Relaxed structures from a DFT study of an adlayer of cod on Cu(111)

They can include metastable forms and reference structures, such as a clean host or a free molecule. Learned potentials proposed many of the starting structures, and made any amorphous part.

A slab (C24Cu100H36), relaxed in rev-vdW-DF2 with the first 50 atoms held:
160
Lattice="12.7551 0 0 -6.3776 11.0463 0 0 0 25" pbc="T T F"
Cu 1.275 0.736 6
Cu 3.826 0.736 6
Cu 6.378 0.736 6
Cu 8.929 0.736 6
Cu 11.48 0.736 6
Cu 0 2.946 6
Cu 2.551 2.946 6
Cu 5.102 2.946 6
Cu 7.653 2.946 6
Cu 10.204 2.946 6
Cu -1.276 5.155 6
Cu 1.275 5.155 6
Cu 3.826 5.155 6
Cu 6.378 5.155 6
Cu 8.929 5.155 6
Cu -2.551 7.364 6
Cu 0 7.364 6
Cu 2.551 7.364 6
Cu 5.102 7.364 6
Cu 7.653 7.364 6
Cu -3.827 9.573 6
Cu -1.276 9.573 6
Cu 1.275 9.573 6
Cu 3.826 9.573 6
Cu 6.378 9.573 6
Cu 0 0 8.083
Cu 2.551 0 8.083
Cu 5.102 0 8.083
Cu 7.653 0 8.083
Cu 10.204 0 8.083
Cu -1.276 2.209 8.083
Cu 1.276 2.209 8.083
Cu 3.826 2.209 8.083
Cu 6.378 2.209 8.083
Cu 8.929 2.209 8.083
Cu -2.551 4.418 8.083
Cu 0 4.418 8.083
Cu 2.551 4.418 8.083
Cu 5.102 4.418 8.083
Cu 7.653 4.418 8.083
Cu -3.827 6.628 8.083
Cu -1.276 6.628 8.083
Cu 1.275 6.628 8.083
Cu 3.826 6.628 8.083
Cu 6.378 6.628 8.083
Cu -5.102 8.837 8.083
Cu -2.551 8.837 8.083
Cu 0 8.837 8.083
Cu 2.551 8.837 8.083
Cu 5.102 8.837 8.083
Cu 2.548 1.474 10.146
Cu 7.649 1.473 10.146
Cu -1.281 3.683 10.144
Cu 1.27 3.684 10.142
Cu 8.923 3.684 10.143
Cu 2.546 5.895 10.142
Cu 3.823 8.104 10.143
Cu -5.11 10.31 10.15
Cu -2.554 10.311 10.145
Cu -0.002 10.313 10.147
Cu 2.546 10.313 10.148
Cu -0.007 1.472 10.155
Cu 5.1 1.477 10.155
Cu 10.202 1.472 10.156
Cu 3.825 3.683 10.154
Cu 6.369 3.685 10.162
Cu -2.557 5.899 10.153
Cu -0.007 5.899 10.155
Cu 5.101 5.892 10.15
Cu 7.645 5.89 10.153
Cu -3.827 8.1 10.153
Cu -1.281 8.1 10.167
Cu 1.266 8.103 10.157
Cu 6.372 8.108 10.15
Cu 5.1 10.315 10.162
Cu 1.275 0.739 12.207
Cu 3.818 0.738 12.209
Cu 6.372 0.741 12.22
Cu 8.917 0.74 12.219
Cu 11.469 0.745 12.237
Cu 2.535 2.949 12.201
Cu 5.088 2.946 12.233
Cu 7.647 2.943 12.2
Cu -0.009 2.956 12.201
Cu 10.189 2.953 12.208
Cu -1.293 5.15 12.203
Cu 1.268 5.158 12.195
Cu 3.813 5.17 12.201
Cu 6.362 5.159 12.236
Cu 8.917 5.157 12.205
Cu -2.563 7.366 12.242
Cu -0.008 7.371 12.243
Cu 2.545 7.37 12.205
Cu 5.091 7.368 12.202
Cu 7.638 7.367 12.203
Cu -3.836 9.581 12.199
Cu -1.276 9.589 12.201
Cu 1.269 9.582 12.219
Cu 3.812 9.578 12.201
Cu 6.371 9.579 12.232
H -3.34 9.112 14.647
H -0.252 2.334 14.712
H 2.832 3.21 14.688
H 7.937 4.425 14.736
H 0.756 5.799 14.682
H 4.6 8.386 14.732
H -1.511 5.023 14.825
H 1.341 0.557 14.89
H 3.588 5.481 14.863
H -1.086 9.901 14.864
H 7.199 2.159 14.97
H 3.011 10.149 15.026
H 6.538 6.217 15.129
H -3.912 6.92 15.061
H 1.32 7.984 15.121
H 6.856 8.681 15.11
H 4.217 1.433 15.151
H 10.271 2.034 15.197
C 3.687 3.426 15.349
C 0.052 6.356 15.319
C -2.653 8.549 15.299
C -0.49 1.49 15.379
C 7.07 4.229 15.384
C 4.874 9.22 15.397
C 4.483 2.382 15.633
C 6.264 5.277 15.625
C -2.997 7.275 15.551
C 0.393 7.627 15.589
C 6.188 9.382 15.626
C 10.965 1.329 15.675
C -1.131 5.537 15.735
C 0.722 0.715 15.8
C 6.998 2.805 15.85
C 3.749 4.862 15.773
C -1.482 9.366 15.754
C 3.686 9.991 15.892
H 1.348 1.359 16.448
H -0.781 4.712 16.386
H 2.871 5.082 16.412
C -2.308 6.253 16.419
H -1.855 10.17 16.419
C 5.699 2.327 16.523
H 7.847 2.619 16.537
C 5.024 5.355 16.478
C -0.317 8.642 16.45
C -5.868 10.402 16.488
C 10.317 0.303 16.57
H 3.111 9.345 16.585
H -3.051 5.484 16.689
H 4.865 6.412 16.746
H 0.416 9.412 16.745
H -4.873 10.002 16.746
H 5.855 1.278 16.825
H 9.337 0.695 16.89
H 5.157 4.819 17.427
H -1.975 6.696 17.368
H -0.669 8.19 17.388
H 6.364 10.543 17.444
H 10.895 0.158 17.493
H 5.536 2.885 17.455

A slab (C24Cu100H36), relaxed in rev-vdW-DF2 with the first 50 atoms held:
160
Lattice="12.7551 0 0 -6.3776 11.0463 0 0 0 25" pbc="T T F"
Cu 1.275 0.736 6
Cu 3.826 0.736 6
Cu 6.378 0.736 6
Cu 8.929 0.736 6
Cu 11.48 0.736 6
Cu 0 2.946 6
Cu 2.551 2.946 6
Cu 5.102 2.946 6
Cu 7.653 2.946 6
Cu 10.204 2.946 6
Cu -1.276 5.155 6
Cu 1.275 5.155 6
Cu 3.826 5.155 6
Cu 6.378 5.155 6
Cu 8.929 5.155 6
Cu -2.551 7.364 6
Cu 0 7.364 6
Cu 2.551 7.364 6
Cu 5.102 7.364 6
Cu 7.653 7.364 6
Cu -3.827 9.573 6
Cu -1.276 9.573 6
Cu 1.275 9.573 6
Cu 3.826 9.573 6
Cu 6.378 9.573 6
Cu 0 0 8.083
Cu 2.551 0 8.083
Cu 5.102 0 8.083
Cu 7.653 0 8.083
Cu 10.204 0 8.083
Cu -1.276 2.209 8.083
Cu 1.276 2.209 8.083
Cu 3.826 2.209 8.083
Cu 6.378 2.209 8.083
Cu 8.929 2.209 8.083
Cu -2.551 4.418 8.083
Cu 0 4.418 8.083
Cu 2.551 4.418 8.083
Cu 5.102 4.418 8.083
Cu 7.653 4.418 8.083
Cu -3.827 6.628 8.083
Cu -1.276 6.628 8.083
Cu 1.275 6.628 8.083
Cu 3.826 6.628 8.083
Cu 6.378 6.628 8.083
Cu -5.102 8.837 8.083
Cu -2.551 8.837 8.083
Cu 0 8.837 8.083
Cu 2.551 8.837 8.083
Cu 5.102 8.837 8.083
Cu 5.104 1.472 10.148
Cu 10.204 1.474 10.147
Cu 6.376 3.689 10.147
Cu 8.926 3.687 10.143
Cu -2.556 5.893 10.145
Cu -0.002 5.894 10.146
Cu 2.546 5.893 10.145
Cu -1.277 8.104 10.146
Cu 3.822 8.105 10.148
Cu -5.106 10.31 10.148
Cu -2.551 10.309 10.144
Cu 5.1 10.312 10.148
Cu -0.003 1.477 10.156
Cu 2.546 1.479 10.154
Cu 7.65 1.472 10.151
Cu -1.274 3.682 10.153
Cu 1.271 3.681 10.165
Cu 3.818 3.683 10.152
Cu 5.101 5.894 10.151
Cu 7.649 5.897 10.161
Cu -3.832 8.1 10.153
Cu 1.272 8.105 10.154
Cu 6.377 8.102 10.156
Cu 0 10.312 10.16
Cu 2.548 10.31 10.155
Cu 1.268 0.73 12.211
Cu 3.823 0.736 12.195
Cu 6.374 0.739 12.226
Cu 8.932 0.745 12.209
Cu 11.472 0.736 12.216
Cu -0.01 2.944 12.236
Cu 5.098 2.95 12.195
Cu 2.543 2.952 12.236
Cu 7.65 2.952 12.195
Cu 10.191 2.951 12.201
Cu -1.283 5.165 12.201
Cu 1.266 5.168 12.213
Cu 3.816 5.163 12.204
Cu 6.37 5.16 12.222
Cu 8.927 5.159 12.214
Cu -2.552 7.365 12.203
Cu -0.011 7.367 12.211
Cu 2.546 7.364 12.207
Cu 5.089 7.373 12.212
Cu 7.645 7.375 12.233
Cu -3.828 9.582 12.203
Cu -1.283 9.573 12.215
Cu 1.276 9.577 12.229
Cu 3.826 9.579 12.216
Cu 6.369 9.58 12.217
H 5.882 4.669 14.649
H 6.357 1.601 14.671
H 3.537 2.353 14.658
H -1.581 3.53 14.695
H 2.076 7.856 14.743
H -3.668 8.777 14.736
H 1.868 0.643 14.861
H 8.722 1.3 14.872
H 0.077 5.237 14.925
H 5.005 6.876 14.933
H -2.796 6.569 14.98
H -0.28 8.169 15.01
H 11.64 1.308 15.081
H 8.088 4.153 15.074
H 3.073 4.567 15.092
H 6.877 9.288 15.136
H 3.591 9.551 15.103
H -1.518 10.958 15.151
C 6.722 0.807 15.342
C 2.673 2.544 15.313
C -0.717 3.326 15.345
C 6.415 5.353 15.329
C -4.211 8.083 15.394
C 1.736 8.674 15.396
C -0.459 2.029 15.587
C 2.42 3.835 15.584
C 7.693 5.034 15.595
C 7.26 8.392 15.642
C 2.627 9.654 15.62
C -0.537 10.885 15.639
C 8.142 1.012 15.776
C 1.985 1.289 15.758
C -0.023 4.571 15.808
C 5.562 6.488 15.811
C -3.37 6.93 15.858
C 0.328 8.493 15.881
H 2.671 0.724 16.419
C 0.616 1.417 16.449
H 8.188 1.905 16.431
C 1.358 4.429 16.474
H -0.697 5.119 16.496
C 8.673 5.728 16.505
H 4.779 6.085 16.483
C 6.259 7.671 16.509
C -0.366 9.694 16.547
C 2.49 10.892 16.471
H -2.601 7.31 16.56
H 0.3 7.632 16.578
H 9.879 0.201 16.728
H 0.297 0.398 16.726
H 9.45 4.999 16.79
H 1.687 5.441 16.766
H 5.471 8.387 16.796
H -1.368 9.362 16.867
H 0.725 1.964 17.396
H 1.264 3.863 17.411
H 8.195 6.037 17.445
H 6.716 7.335 17.449
H 2 10.665 17.428
H 0.165 9.968 17.469

A slab (C24Cu100H36), relaxed in rev-vdW-DF2 with the first 50 atoms held:
160
Lattice="12.7551 0 0 -6.3776 11.0463 0 0 0 25" pbc="T T F"
Cu 1.275 0.736 6
Cu 3.826 0.736 6
Cu 6.378 0.736 6
Cu 8.929 0.736 6
Cu 11.48 0.736 6
Cu 0 2.946 6
Cu 2.551 2.946 6
Cu 5.102 2.946 6
Cu 7.653 2.946 6
Cu 10.204 2.946 6
Cu -1.276 5.155 6
Cu 1.275 5.155 6
Cu 3.826 5.155 6
Cu 6.378 5.155 6
Cu 8.929 5.155 6
Cu -2.551 7.364 6
Cu 0 7.364 6
Cu 2.551 7.364 6
Cu 5.102 7.364 6
Cu 7.653 7.364 6
Cu -3.827 9.573 6
Cu -1.276 9.573 6
Cu 1.275 9.573 6
Cu 3.826 9.573 6
Cu 6.378 9.573 6
Cu 0 0 8.083
Cu 2.551 0 8.083
Cu 5.102 0 8.083
Cu 7.653 0 8.083
Cu 10.204 0 8.083
Cu -1.276 2.209 8.083
Cu 1.276 2.209 8.083
Cu 3.826 2.209 8.083
Cu 6.378 2.209 8.083
Cu 8.929 2.209 8.083
Cu -2.551 4.418 8.083
Cu 0 4.418 8.083
Cu 2.551 4.418 8.083
Cu 5.102 4.418 8.083
Cu 7.653 4.418 8.083
Cu -3.827 6.628 8.083
Cu -1.276 6.628 8.083
Cu 1.275 6.628 8.083
Cu 3.826 6.628 8.083
Cu 6.378 6.628 8.083
Cu -5.102 8.837 8.083
Cu -2.551 8.837 8.083
Cu 0 8.837 8.083
Cu 2.551 8.837 8.083
Cu 5.102 8.837 8.083
Cu 10.202 1.474 10.146
Cu 6.373 3.686 10.15
Cu 8.923 3.684 10.144
Cu -2.557 5.893 10.146
Cu -0.004 5.893 10.146
Cu 2.548 5.895 10.145
Cu -1.278 8.104 10.145
Cu -5.108 10.312 10.146
Cu -2.555 10.312 10.145
Cu 5.097 10.312 10.148
Cu -0.006 1.477 10.155
Cu 2.546 1.478 10.153
Cu 5.1 1.473 10.152
Cu 7.648 1.474 10.156
Cu -1.278 3.684 10.15
Cu 1.269 3.683 10.161
Cu 3.817 3.682 10.15
Cu 5.099 5.894 10.151
Cu 7.647 5.898 10.158
Cu -3.834 8.103 10.152
Cu 1.271 8.107 10.151
Cu 3.825 8.102 10.152
Cu 6.374 8.102 10.161
Cu -0.001 10.315 10.159
Cu 2.546 10.31 10.151
Cu 1.259 0.736 12.209
Cu 3.817 0.738 12.208
Cu 6.368 0.746 12.23
Cu 8.929 0.737 12.205
Cu 11.468 0.739 12.22
Cu 10.188 2.946 12.201
Cu -0.017 2.951 12.226
Cu 2.538 2.95 12.228
Cu 5.09 2.953 12.206
Cu 7.646 2.954 12.207
Cu -1.288 5.164 12.202
Cu 1.27 5.169 12.205
Cu 3.813 5.157 12.201
Cu 6.369 5.156 12.22
Cu 8.92 5.155 12.209
Cu -2.555 7.37 12.2
Cu -0.008 7.37 12.204
Cu 2.541 7.37 12.213
Cu 5.092 7.366 12.217
Cu 7.646 7.375 12.23
Cu -3.836 9.588 12.207
Cu -1.287 9.576 12.204
Cu 1.272 9.58 12.227
Cu 3.82 9.578 12.216
Cu 6.366 9.585 12.214
H -1.335 5.056 14.649
H 2.997 2.143 14.65
H 7.702 2.691 14.687
H 4.411 7.043 14.652
H -3.181 7.55 14.706
H -0.697 8.92 14.765
H 9.121 0.775 14.879
H 0.857 1.109 14.862
H 8.598 5.385 14.942
H 0.828 6.049 14.906
H 11.049 2.821 15.027
H 5.582 5.087 15.021
H 5.367 9.197 15.011
H -2.082 10.852 15.041
H 3.352 4.373 15.113
H 1.579 8.983 15.117
H -4.35 9.489 15.138
H 5.454 2.616 15.202
C 2.262 2.621 15.317
C -0.608 4.556 15.31
C 5.268 7.113 15.342
C 7.387 1.883 15.367
C -4.049 7.449 15.375
C -0.333 9.731 15.415
C -0.84 3.253 15.545
C 2.483 3.915 15.601
C 5.933 5.969 15.575
C -4.715 8.585 15.644
C 0.993 9.757 15.631
C 6.082 1.852 15.679
C 8.519 0.995 15.787
C 1.176 1.687 15.757
C 0.475 5.473 15.788
C 8.469 6.041 15.829
C 5.495 8.5 15.864
C -1.43 10.625 15.91
H 1.613 0.93 16.438
H 9.201 1.575 16.441
C -0.075 2.291 16.42
C 1.695 4.846 16.485
C 7.111 5.716 16.479
H 9.283 5.739 16.517
H 0.027 6.237 16.454
C 6.847 8.795 16.541
C 1.799 10.709 16.479
C 5.343 0.904 16.587
H 4.678 8.757 16.567
H -2.075 10.043 16.597
H -0.747 1.454 16.676
H 7.117 4.645 16.739
H 2.754 10.219 16.73
H 2.361 5.669 16.792
H 4.413 1.4 16.911
H 6.832 9.852 16.853
H 0.199 2.758 17.377
H 1.382 4.348 17.413
H 7.009 6.259 17.428
H 1.302 10.905 17.439
H 5.912 0.701 17.505
H 6.938 8.211 17.466

A slab (C24Cu100H36), relaxed in rev-vdW-DF2 with the first 50 atoms held:
160
Lattice="12.7551 0 0 -6.3776 11.0463 0 0 0 25" pbc="T T F"
Cu 1.275 0.736 6
Cu 3.826 0.736 6
Cu 6.378 0.736 6
Cu 8.929 0.736 6
Cu 11.48 0.736 6
Cu 0 2.946 6
Cu 2.551 2.946 6
Cu 5.102 2.946 6
Cu 7.653 2.946 6
Cu 10.204 2.946 6
Cu -1.276 5.155 6
Cu 1.275 5.155 6
Cu 3.826 5.155 6
Cu 6.378 5.155 6
Cu 8.929 5.155 6
Cu -2.551 7.364 6
Cu 0 7.364 6
Cu 2.551 7.364 6
Cu 5.102 7.364 6
Cu 7.653 7.364 6
Cu -3.827 9.573 6
Cu -1.276 9.573 6
Cu 1.275 9.573 6
Cu 3.826 9.573 6
Cu 6.378 9.573 6
Cu 0 0 8.083
Cu 2.551 0 8.083
Cu 5.102 0 8.083
Cu 7.653 0 8.083
Cu 10.204 0 8.083
Cu -1.276 2.209 8.083
Cu 1.276 2.209 8.083
Cu 3.826 2.209 8.083
Cu 6.378 2.209 8.083
Cu 8.929 2.209 8.083
Cu -2.551 4.418 8.083
Cu 0 4.418 8.083
Cu 2.551 4.418 8.083
Cu 5.102 4.418 8.083
Cu 7.653 4.418 8.083
Cu -3.827 6.628 8.083
Cu -1.276 6.628 8.083
Cu 1.275 6.628 8.083
Cu 3.826 6.628 8.083
Cu 6.378 6.628 8.083
Cu -5.102 8.837 8.083
Cu -2.551 8.837 8.083
Cu 0 8.837 8.083
Cu 2.551 8.837 8.083
Cu 5.102 8.837 8.083
Cu 10.204 1.475 10.147
Cu 3.818 3.684 10.149
Cu 6.375 3.689 10.146
Cu 8.926 3.688 10.143
Cu -2.556 5.894 10.145
Cu -0.002 5.894 10.145
Cu 2.546 5.893 10.144
Cu 5.101 5.895 10.149
Cu -1.278 8.104 10.146
Cu 3.822 8.106 10.147
Cu -5.105 10.312 10.15
Cu -2.552 10.311 10.145
Cu 5.1 10.313 10.148
Cu -0.002 1.478 10.157
Cu 2.547 1.479 10.154
Cu 5.104 1.472 10.151
Cu 7.649 1.472 10.153
Cu -1.274 3.682 10.153
Cu 1.271 3.682 10.165
Cu 7.649 5.897 10.159
Cu -3.832 8.102 10.154
Cu 1.272 8.107 10.153
Cu 6.377 8.104 10.156
Cu 0 10.313 10.162
Cu 2.547 10.311 10.155
Cu 1.27 0.735 12.214
Cu 3.822 0.737 12.202
Cu 6.373 0.739 12.234
Cu 8.932 0.747 12.208
Cu 11.473 0.739 12.218
Cu -0.01 2.947 12.239
Cu 2.544 2.954 12.23
Cu 5.097 2.953 12.195
Cu 7.649 2.956 12.195
Cu 10.19 2.952 12.202
Cu -1.283 5.166 12.2
Cu 1.267 5.169 12.212
Cu 3.818 5.167 12.199
Cu 6.369 5.163 12.219
Cu 8.926 5.161 12.215
Cu -2.553 7.365 12.208
Cu -0.011 7.368 12.208
Cu 2.546 7.366 12.204
Cu 5.088 7.376 12.209
Cu 7.645 7.376 12.228
Cu -3.828 9.582 12.206
Cu -1.284 9.573 12.214
Cu 1.276 9.579 12.23
Cu 3.827 9.581 12.214
Cu 6.369 9.583 12.218
H 3.477 2.666 14.642
H 6.464 1.91 14.681
H -1.655 3.698 14.712
H 5.875 4.841 14.667
H 1.878 8.04 14.72
H -3.811 9.065 14.74
H 1.878 0.904 14.911
H 8.806 1.457 14.875
H -0.057 5.461 14.921
H 4.934 7.027 14.915
H 2.952 4.872 15.044
H -2.878 6.879 14.986
H -0.452 8.491 14.996
H 4.864 0.315 15.148
H 11.635 1.495 15.124
H 8.094 4.398 15.111
H 6.718 9.507 15.13
H 3.495 9.637 15.084
C 6.779 1.09 15.344
C 2.619 2.842 15.309
C 6.383 5.548 15.342
C -0.784 3.527 15.363
C -4.335 8.353 15.397
C 1.59 8.873 15.378
C 5.838 0.176 15.634
C -0.485 2.243 15.619
C 2.331 4.13 15.563
C 7.669 5.274 15.618
C 7.126 8.623 15.639
C 2.54 9.795 15.605
C 8.21 1.202 15.777
C 1.978 1.575 15.79
C -0.126 4.799 15.81
C 5.492 6.662 15.804
C -3.459 7.229 15.865
C 0.175 8.777 15.866
H 8.313 2.086 16.437
H 2.686 1.052 16.462
C 0.61 1.676 16.487
C 1.267 4.707 16.461
H -0.81 5.33 16.501
C 8.622 6.011 16.523
H 4.713 6.241 16.469
C 6.143 7.872 16.5
C -0.444 10.017 16.535
C 2.482 11.033 16.464
H -2.699 7.635 16.561
H 0.097 7.919 16.563
H 9.892 0.275 16.724
H 1.57 5.732 16.733
H 0.321 0.653 16.783
H 9.422 5.312 16.819
H 5.329 8.562 16.778
H -1.466 9.745 16.849
H 0.708 2.243 17.423
H 1.202 4.153 17.407
H 6.603 7.555 17.446
H 1.979 10.831 17.42
H 8.13 6.316 17.457
H 0.099 10.254 17.46

A slab (C24Cu100H36), relaxed in rev-vdW-DF2 with the first 50 atoms held:
160
Lattice="12.7551 0 0 -6.3776 11.0463 0 0 0 25" pbc="T T F"
Cu 1.275 0.736 6
Cu 3.826 0.736 6
Cu 6.378 0.736 6
Cu 8.929 0.736 6
Cu 11.48 0.736 6
Cu 0 2.946 6
Cu 2.551 2.946 6
Cu 5.102 2.946 6
Cu 7.653 2.946 6
Cu 10.204 2.946 6
Cu -1.276 5.155 6
Cu 1.275 5.155 6
Cu 3.826 5.155 6
Cu 6.378 5.155 6
Cu 8.929 5.155 6
Cu -2.551 7.364 6
Cu 0 7.364 6
Cu 2.551 7.364 6
Cu 5.102 7.364 6
Cu 7.653 7.364 6
Cu -3.827 9.573 6
Cu -1.276 9.573 6
Cu 1.275 9.573 6
Cu 3.826 9.573 6
Cu 6.378 9.573 6
Cu 0 0 8.083
Cu 2.551 0 8.083
Cu 5.102 0 8.083
Cu 7.653 0 8.083
Cu 10.204 0 8.083
Cu -1.276 2.209 8.083
Cu 1.276 2.209 8.083
Cu 3.826 2.209 8.083
Cu 6.378 2.209 8.083
Cu 8.929 2.209 8.083
Cu -2.551 4.418 8.083
Cu 0 4.418 8.083
Cu 2.551 4.418 8.083
Cu 5.102 4.418 8.083
Cu 7.653 4.418 8.083
Cu -3.827 6.628 8.083
Cu -1.276 6.628 8.083
Cu 1.275 6.628 8.083
Cu 3.826 6.628 8.083
Cu 6.378 6.628 8.083
Cu -5.102 8.837 8.083
Cu -2.551 8.837 8.083
Cu 0 8.837 8.083
Cu 2.551 8.837 8.083
Cu 5.102 8.837 8.083
Cu 5.103 1.472 10.144
Cu 10.203 1.474 10.149
Cu 3.823 3.682 10.145
Cu 8.927 3.682 10.146
Cu -2.557 5.893 10.143
Cu -0.004 5.893 10.141
Cu 2.549 5.895 10.141
Cu -1.279 8.105 10.145
Cu -2.551 10.31 10.146
Cu 5.098 10.311 10.149
Cu -0.003 1.476 10.164
Cu 2.545 1.473 10.151
Cu 7.652 1.472 10.151
Cu -1.276 3.68 10.154
Cu 1.269 3.679 10.155
Cu 6.378 3.686 10.154
Cu 5.104 5.891 10.156
Cu 7.648 5.894 10.166
Cu -3.836 8.099 10.151
Cu 1.273 8.104 10.154
Cu 3.824 8.104 10.151
Cu 6.377 8.1 10.155
Cu -5.107 10.314 10.152
Cu -0.001 10.31 10.158
Cu 2.548 10.31 10.158
Cu 1.272 0.741 12.226
Cu 3.826 0.739 12.197
Cu 6.374 0.742 12.213
Cu 8.93 0.741 12.217
Cu 11.468 0.735 12.218
Cu 5.092 2.943 12.2
Cu 7.653 2.945 12.21
Cu 10.197 2.945 12.217
Cu -0.009 2.95 12.238
Cu 2.549 2.95 12.212
Cu -1.285 5.164 12.199
Cu 1.269 5.164 12.192
Cu 3.813 5.155 12.202
Cu 6.374 5.152 12.236
Cu 8.931 5.15 12.205
Cu -2.556 7.37 12.199
Cu -0.016 7.364 12.202
Cu 2.545 7.362 12.207
Cu 5.091 7.367 12.215
Cu 7.643 7.368 12.24
Cu -3.83 9.58 12.2
Cu -1.285 9.574 12.22
Cu 1.273 9.574 12.226
Cu 3.824 9.576 12.222
Cu 6.367 9.575 12.21
H -4.774 10.927 14.649
H 6.241 0.952 14.686
H 5.244 4.368 14.67
H 0.026 4.817 14.693
H 2.109 7.284 14.736
H -3.467 7.721 14.705
H 9.622 5.353 14.835
H 2.341 4.306 14.939
H 4.916 6.73 14.938
H -0.266 7.525 14.881
H 12.042 0.385 14.961
H 8.608 0.709 14.991
H 7.285 3.374 15.04
H 3.28 1.401 15.065
H -1.639 3.285 15.125
H -1.607 10.269 15.064
H 7.256 8.69 15.183
H 3.546 9.017 15.224
C 1.344 0.704 15.333
C 5.934 4.92 15.326
C 6.6 0.154 15.356
C 0.298 3.99 15.366
C 8.617 7.136 15.351
C 1.709 8.07 15.396
C 2.331 1.579 15.588
C -0.681 3.109 15.631
C 7.118 4.328 15.558
C 7.438 7.712 15.644
C -0.645 10.201 15.589
C 2.555 9.069 15.695
C -0.069 0.639 15.83
C 1.725 4.046 15.825
C 9.194 5.812 15.751
C 5.368 6.219 15.814
C 0.284 7.831 15.798
C 7.992 0.391 15.86
C 8.264 4.787 16.423
H -2.684 5.986 16.406
H 7.978 1.271 16.534
C -0.644 1.891 16.518
C 2.323 2.79 16.486
H 1.847 4.906 16.513
H 4.511 6.007 16.483
H 0.24 6.942 16.456
C 6.319 7.203 16.517
C -0.487 8.984 16.464
H 6.211 10.821 16.517
C 2.33 10.275 16.571
H 8.88 3.906 16.672
H -1.495 8.609 16.709
H 11.077 1.656 16.821
H 3.366 3.025 16.754
H 5.714 8.067 16.837
H 3.314 10.646 16.903
H -0.097 2.091 17.449
H 1.807 2.582 17.433
H 7.905 5.181 17.384
H 6.708 6.752 17.44
H -0.021 9.24 17.425
H 1.787 10.008 17.488

A slab (C24Cu100H36), relaxed in rev-vdW-DF2 with the first 50 atoms held:
160
Lattice="12.7551 0 0 -6.3776 11.0463 0 0 0 25" pbc="T T F"
Cu 1.275 0.736 6
Cu 3.826 0.736 6
Cu 6.378 0.736 6
Cu 8.929 0.736 6
Cu 11.48 0.736 6
Cu 0 2.946 6
Cu 2.551 2.946 6
Cu 5.102 2.946 6
Cu 7.653 2.946 6
Cu 10.204 2.946 6
Cu -1.276 5.155 6
Cu 1.275 5.155 6
Cu 3.826 5.155 6
Cu 6.378 5.155 6
Cu 8.929 5.155 6
Cu -2.551 7.364 6
Cu 0 7.364 6
Cu 2.551 7.364 6
Cu 5.102 7.364 6
Cu 7.653 7.364 6
Cu -3.827 9.573 6
Cu -1.276 9.573 6
Cu 1.275 9.573 6
Cu 3.826 9.573 6
Cu 6.378 9.573 6
Cu 0 0 8.083
Cu 2.551 0 8.083
Cu 5.102 0 8.083
Cu 7.653 0 8.083
Cu 10.204 0 8.083
Cu -1.276 2.209 8.083
Cu 1.276 2.209 8.083
Cu 3.826 2.209 8.083
Cu 6.378 2.209 8.083
Cu 8.929 2.209 8.083
Cu -2.551 4.418 8.083
Cu 0 4.418 8.083
Cu 2.551 4.418 8.083
Cu 5.102 4.418 8.083
Cu 7.653 4.418 8.083
Cu -3.827 6.628 8.083
Cu -1.276 6.628 8.083
Cu 1.275 6.628 8.083
Cu 3.826 6.628 8.083
Cu 6.378 6.628 8.083
Cu -5.102 8.837 8.083
Cu -2.551 8.837 8.083
Cu 0 8.837 8.083
Cu 2.551 8.837 8.083
Cu 5.102 8.837 8.083
Cu -0.004 1.478 10.144
Cu 2.547 1.473 10.14
Cu 5.105 1.47 10.149
Cu 3.82 3.684 10.143
Cu 6.376 3.683 10.141
Cu 8.927 3.686 10.146
Cu -2.554 5.895 10.15
Cu 5.098 5.893 10.145
Cu -1.279 8.101 10.148
Cu 1.272 8.103 10.149
Cu 3.82 8.101 10.144
Cu -2.555 10.307 10.148
Cu 5.1 10.311 10.146
Cu 7.649 1.472 10.167
Cu 10.196 1.474 10.153
Cu -1.277 3.684 10.152
Cu 1.27 3.688 10.156
Cu -0.002 5.894 10.158
Cu 2.545 5.894 10.154
Cu 7.651 5.897 10.154
Cu -3.833 8.101 10.16
Cu 6.379 8.102 10.157
Cu -5.105 10.31 10.15
Cu -0.003 10.314 10.158
Cu 2.547 10.316 10.158
Cu 1.265 0.748 12.201
Cu 3.813 0.738 12.194
Cu 6.371 0.736 12.242
Cu 8.924 0.745 12.239
Cu 11.478 0.742 12.2
Cu -0.008 2.947 12.221
Cu 2.544 2.938 12.201
Cu 5.093 2.95 12.188
Cu 7.65 2.964 12.204
Cu 10.196 2.954 12.207
Cu -1.286 5.161 12.21
Cu 1.27 5.16 12.225
Cu 3.821 5.155 12.204
Cu 6.368 5.154 12.202
Cu 8.924 5.161 12.217
Cu -2.556 7.369 12.218
Cu -0.008 7.375 12.217
Cu 2.543 7.373 12.216
Cu 5.089 7.366 12.198
Cu 7.646 7.367 12.239
Cu -3.836 9.58 12.214
Cu -1.285 9.574 12.215
Cu 1.267 9.571 12.215
Cu 3.826 9.572 12.202
Cu 6.369 9.581 12.215
H 5.239 2.035 14.633
H 3.672 10.989 14.643
H -1.384 4.92 14.685
H 3.844 4.852 14.669
H 5.925 6.512 14.735
H -3.647 10.599 14.708
H 2.596 2.819 14.84
H 7.197 3.401 14.837
H 1.732 9.604 14.865
H -0.456 2.839 15.027
H -0.126 6.937 14.988
H 5.027 8.702 14.986
H -1.095 10.82 15.049
H 0.518 0.071 15.085
H 10 2.206 15.062
H -2.747 8.419 15.058
H 8.133 6.005 15.185
H 2.908 6.904 15.151
C 9.236 0.293 15.297
C 6.053 1.684 15.287
C 2.967 4.839 15.337
C -0.502 4.888 15.346
C 6.452 7.203 15.41
C -4.186 9.93 15.394
C 6.064 0.365 15.543
C 9.221 1.612 15.556
C 0.025 3.67 15.56
C 2.44 6.037 15.635
C -5.471 10.246 15.63
C 6.961 2.788 15.734
C 7.73 6.896 15.685
C 2.565 3.456 15.751
C 1.953 10.236 15.752
C -0.096 6.239 15.852
C 5.595 8.346 15.87
C -3.341 8.804 15.913
C 8.28 2.405 16.426
H 3.35 3.032 16.409
C 1.193 3.271 16.425
H 6.392 3.475 16.391
H 2.52 9.571 16.435
C 0.622 10.62 16.423
C 1.277 6.363 16.537
H -0.877 6.612 16.543
C 6.286 9.558 16.525
C -4.057 7.618 16.586
H 4.825 7.952 16.562
H -2.591 9.217 16.616
H 1.092 2.2 16.664
H 8.787 3.342 16.71
H 0.113 9.683 16.704
H 5.497 10.284 16.782
H -3.281 6.901 16.903
H 1.384 7.408 16.872
H 7.197 0.102 17.366
H 8.069 1.88 17.368
H 1.175 3.798 17.388
H 1.296 5.753 17.45
H -4.548 7.953 17.51
H 6.743 9.26 17.478
